Relaxed structures: WSSe on PtTeSe

In the stack, the two sheets are strained by up to about 3% to share a cell.

The stack (Pt3S4Se7Te3W4), relaxed in r2SCAN+rVV10:
21
Lattice="6.5574 0 0 3.2787 5.6789 0 0 0 23.4613" pbc="T T F"
Te 7.649 1.893 6.975
Te 4.372 3.788 6.974
Te 7.651 5.677 6.974
Pt 0 0 8.425
Pt 3.279 1.893 8.417
Pt 6.558 3.785 8.423
Se 2.189 0.007 9.747
Se 5.46 1.893 9.752
Se 2.188 3.779 9.75
Se 3.587 2.063 13.24
Se 6.871 2.064 13.243
Se 5.226 4.897 13.249
Se 8.506 4.906 13.245
W 0.31 0.171 14.932
W 3.588 0.171 14.932
W 1.95 3.01 14.931
W 5.228 3.007 14.932
S 3.588 2.063 16.447
S 6.868 2.064 16.447
S 5.228 4.902 16.448
S 8.507 4.903 16.448
